Relaxed surfaces of GaBO3 (R-3c)

Miller indices refer to the conventional cell with roughly a = 4.6 Å, c = 14.2 Å. A slab's termination, or an adsorbate's site, needn't be the most stable one. Unless it was free, the lattice is the bulk crystal's, which may come from another functional.

A (10-14) slab with H2O added as an adsorbate (12 B, 12 Ga, 2 H and 37 O atoms), relaxed in r2SCAN with the first 20 atoms held:
63
Lattice="4.5722 7.0903 0 -4.5722 7.0903 0 0 0 20.8173" pbc="T T F"
O 0.788 2.609 5.715
O -0.8 6.151 5.715
O 3.772 6.152 5.716
O 0.788 9.696 5.717
O -1.33 3.524 6.387
B 0.072 3.512 6.405
O -3.254 7.068 6.383
B -0.084 7.055 6.405
O 1.318 7.066 6.385
B 4.489 7.056 6.405
O -1.33 10.612 6.387
B 0.073 10.601 6.405
Ga -2.213 5.326 6.602
Ga 2.358 5.327 6.602
Ga -2.371 8.872 6.602
Ga 2.202 8.871 6.603
O 0.72 4.45 7.246
O -0.732 7.995 7.245
O 3.842 7.996 7.245
O 0.72 11.542 7.245
O -1.595 5.605 8.424
O 2.988 5.611 8.411
O -2.989 9.143 8.4
O 1.573 9.128 8.415
Ga -0.016 4.742 9.149
B -2.297 10.063 9.137
O -0.924 10.062 9.144
Ga 0.012 11.824 9.115
Ga 0.016 1.21 9.201
O -0.932 2.961 9.172
O -3.663 6.502 9.173
B -2.287 6.516 9.194
O 0.915 6.518 9.158
B 2.286 6.513 9.164
Ga -0.04 8.276 9.155
B 2.271 10.043 9.154
O 1.579 3.902 9.864
O -1.6 7.426 9.946
O 2.989 7.406 9.943
O 1.583 10.953 9.913
O 0.73 1.501 11.006
O -0.749 12.073 11.034
O -0.729 5.04 11.068
O 0.687 8.607 11.053
Ga -2.287 4.064 11.71
Ga 2.159 4.147 11.666
Ga 2.291 7.728 11.685
Ga -2.288 7.731 11.842
O -3.245 5.859 11.917
B -0.101 5.996 11.907
O 1.314 6.028 11.911
B 0.056 9.542 11.907
B -0.029 12.881 11.875
O -1.335 9.544 11.956
O -1.298 2.259 12.122
B 0.193 2.248 12.156
O 0.737 3.466 12.557
O -0.823 6.872 12.622
O 0.814 10.415 12.603
O 3.752 6.643 12.674
H 4.375 7.248 13.196
O -3.699 8.293 13.287
H -3.429 8.822 14.044

A (10-14) slab with H2O added as an adsorbate (12 B, 12 Ga, 2 H and 37 O atoms), relaxed in r2SCAN with the first 20 atoms held:
63
Lattice="4.5722 7.0903 0 -4.5722 7.0903 0 0 0 20.8173" pbc="T T F"
O 0.788 2.609 5.715
O -0.8 6.151 5.715
O 3.772 6.152 5.716
O 0.788 9.696 5.717
O -1.33 3.524 6.387
B 0.072 3.512 6.405
O -3.254 7.068 6.383
B -0.084 7.055 6.405
O 1.318 7.066 6.385
B 4.489 7.056 6.405
O -1.33 10.612 6.387
B 0.073 10.601 6.405
Ga -2.213 5.326 6.602
Ga 2.358 5.327 6.602
Ga -2.371 8.872 6.602
Ga 2.202 8.871 6.603
O 0.72 4.45 7.246
O -0.732 7.995 7.245
O 3.842 7.996 7.245
O 0.72 11.542 7.245
O -1.597 5.595 8.404
O 2.991 5.585 8.416
O -2.994 9.143 8.409
O 1.579 9.161 8.425
Ga -0.017 1.198 9.136
O 0.918 6.512 9.142
B 2.289 6.504 9.149
Ga -0.001 8.286 9.143
O -0.924 2.968 9.164
Ga -0.015 4.738 9.154
O -3.664 6.511 9.16
B -2.292 6.507 9.151
B -2.295 10.055 9.155
O -0.924 10.056 9.16
B 2.271 10.071 9.196
Ga 0.016 11.818 9.177
O 1.576 3.874 9.904
O -1.593 7.428 9.888
O 2.982 7.422 9.895
O 1.587 10.975 9.962
O -0.716 5.058 11.011
O 0.713 1.484 11.051
O 0.69 8.549 11.064
O -0.74 12.121 11.087
Ga 2.197 4.142 11.696
Ga -2.232 7.689 11.68
Ga 2.348 7.699 11.692
B -0.074 5.983 11.837
O -1.342 2.375 11.908
B 0.049 2.391 11.888
Ga -2.359 4.162 11.884
O -3.274 5.984 11.947
O 1.32 5.95 11.922
O -1.372 9.482 11.913
B 0.038 9.49 11.899
B -0.102 13.07 11.922
O 0.751 3.309 12.608
O -0.799 6.863 12.58
O 3.748 6.88 12.612
O 0.732 10.379 12.606
H -0.584 4.057 13.569
O -1.476 4.473 13.676
H -1.316 5.435 13.743

A (10-14) slab with NH3 added as an adsorbate (12 B, 12 Ga, 3 H, 1 N and 36 O atoms), relaxed in r2SCAN with the first 20 atoms held:
64
Lattice="4.5722 7.0903 0 -4.5722 7.0903 0 0 0 20.8173" pbc="T T F"
O 0.788 2.609 5.715
O -0.8 6.151 5.715
O 3.772 6.152 5.716
O 0.788 9.696 5.717
O -1.33 3.524 6.387
B 0.072 3.512 6.405
O -3.254 7.068 6.383
B -0.084 7.055 6.405
O 1.318 7.066 6.385
B 4.489 7.056 6.405
O -1.33 10.612 6.387
B 0.073 10.601 6.405
Ga -2.213 5.326 6.602
Ga 2.358 5.327 6.602
Ga -2.371 8.872 6.602
Ga 2.202 8.871 6.603
O 0.72 4.45 7.246
O -0.732 7.995 7.245
O 3.842 7.996 7.245
O 0.72 11.542 7.245
O -1.591 5.613 8.406
O 2.978 5.613 8.43
O -3.002 9.122 8.415
O 1.582 9.137 8.402
O -0.922 2.963 9.146
Ga 0.022 4.748 9.099
B 2.281 10.046 9.139
Ga -0.017 11.827 9.131
Ga -0.033 1.181 9.183
O -3.661 6.51 9.166
B -2.287 6.523 9.159
O 0.917 6.521 9.167
B 2.292 6.532 9.204
Ga 0.011 8.302 9.209
B -2.3 10.035 9.151
O -0.931 10.053 9.162
O 1.581 3.857 9.902
O -1.593 7.423 9.93
O 1.575 10.972 9.874
O 2.979 7.425 9.976
O -0.679 4.999 10.957
O 0.721 8.613 11.019
O 0.718 1.494 11.097
O -0.734 12.091 11.078
Ga -2.285 4.208 11.585
Ga 2.227 4.112 11.689
Ga -2.208 7.683 11.739
B 0.079 2.449 11.916
O -1.32 2.493 11.942
B -0.06 5.865 11.872
O 1.324 5.875 11.926
O -3.263 5.96 11.896
Ga 2.266 7.704 11.918
B -0.099 13.066 11.881
B 0.169 9.174 12.233
O -1.279 9.352 12.197
O 0.823 3.329 12.621
O -0.869 6.645 12.616
O 3.779 6.844 12.627
O 0.812 10.553 12.55
N 0.948 8.331 13.352
H 0.5 10.972 13.356
H 0.414 7.54 13.694
H 1.324 8.87 14.119

A (10-14) slab with NH3 added as an adsorbate (12 B, 12 Ga, 3 H, 1 N and 36 O atoms), relaxed in r2SCAN with the first 20 atoms held:
64
Lattice="4.5722 7.0903 0 -4.5722 7.0903 0 0 0 20.8173" pbc="T T F"
O 0.788 2.609 5.715
O -0.8 6.151 5.715
O 3.772 6.152 5.716
O 0.788 9.696 5.717
O -1.33 3.524 6.387
B 0.072 3.512 6.405
O -3.254 7.068 6.383
B -0.084 7.055 6.405
O 1.318 7.066 6.385
B 4.489 7.056 6.405
O -1.33 10.612 6.387
B 0.073 10.601 6.405
Ga -2.213 5.326 6.602
Ga 2.358 5.327 6.602
Ga -2.371 8.872 6.602
Ga 2.202 8.871 6.603
O 0.72 4.45 7.246
O -0.732 7.995 7.245
O 3.842 7.996 7.245
O 0.72 11.542 7.245
O -1.59 5.599 8.408
O 2.981 5.619 8.427
O -3.002 9.129 8.414
O 1.586 9.136 8.405
Ga 0.005 4.744 9.135
B -2.3 10.046 9.147
O -0.928 10.055 9.144
B 2.281 10.051 9.148
Ga -0.012 11.832 9.14
Ga -0.03 1.182 9.178
O -0.92 2.965 9.157
O -3.659 6.514 9.157
B -2.288 6.513 9.151
O 0.914 6.515 9.17
B 2.291 6.528 9.202
Ga 0.006 8.283 9.158
O 1.578 3.874 9.895
O -1.586 7.423 9.9
O 1.581 10.973 9.881
O 2.974 7.431 9.971
O -0.721 5.026 11.042
O 0.706 8.601 11.03
O 0.733 1.487 11.089
O -0.705 12.101 11.056
Ga -2.352 4.147 11.668
Ga 2.214 4.154 11.687
Ga -2.202 7.69 11.691
B 0.098 2.441 11.918
O -1.298 2.452 11.938
O -3.215 5.938 11.903
B -0.066 5.936 11.888
O 1.326 5.91 11.923
Ga 2.332 7.723 11.9
O -1.328 9.499 11.934
B 0.068 9.532 11.856
B -0.048 13.032 11.896
O 0.822 3.33 12.624
O -0.782 6.842 12.603
O 3.827 6.817 12.621
O 0.789 10.427 12.576
H 0.656 7.599 13.804
N 1.593 8.007 13.784
H 1.534 8.99 14.029
H 2.205 7.509 14.42

A (10-14) slab (12 B, 12 Ga and 36 O atoms), relaxed in r2SCAN with the first 20 atoms held:
60
Lattice="4.5722 7.0903 0 -4.5722 7.0903 0 0 0 20.8173" pbc="T T F"
O 0.788 2.609 5.715
O -0.8 6.151 5.715
O 3.772 6.152 5.716
O 0.788 9.696 5.717
O -1.33 3.524 6.387
B 0.072 3.512 6.405
O -3.254 7.068 6.383
B -0.084 7.055 6.405
O 1.318 7.066 6.385
B 4.489 7.056 6.405
O -1.33 10.612 6.387
B 0.073 10.601 6.405
Ga -2.213 5.326 6.602
Ga 2.358 5.327 6.602
Ga -2.371 8.872 6.602
Ga 2.202 8.871 6.603
O 0.72 4.45 7.246
O -0.732 7.995 7.245
O 3.842 7.996 7.245
O 0.72 11.542 7.245
O -1.59 5.598 8.414
O 2.983 5.598 8.414
O -2.994 9.143 8.413
O 1.579 9.143 8.414
Ga -0.005 1.196 9.157
O -0.924 2.968 9.16
Ga -0.005 4.741 9.158
O -3.659 6.514 9.157
B -2.286 6.514 9.158
O 0.914 6.514 9.158
B 2.286 6.513 9.158
Ga -0.005 8.286 9.159
B -2.297 10.059 9.157
O -0.924 10.059 9.158
B 2.276 10.058 9.158
Ga -0.005 11.831 9.157
O 1.578 3.884 9.902
O -1.589 7.429 9.903
O 2.983 7.429 9.903
O 1.579 10.975 9.902
O 0.721 1.486 11.073
O -0.732 5.032 11.072
O 0.721 8.578 11.07
O -0.731 12.121 11.072
Ga -2.371 4.155 11.713
Ga 2.202 4.156 11.713
Ga -2.213 7.701 11.714
Ga 2.36 7.701 11.713
O -1.329 2.414 11.931
B 0.073 2.425 11.912
O -3.254 5.958 11.932
B -0.084 5.971 11.911
O 1.318 5.961 11.93
O -1.329 9.505 11.931
B 0.073 9.516 11.911
B -0.084 13.06 11.912
O 0.788 3.332 12.6
O -0.799 6.876 12.601
O 3.773 6.874 12.601
O 0.79 10.418 12.601
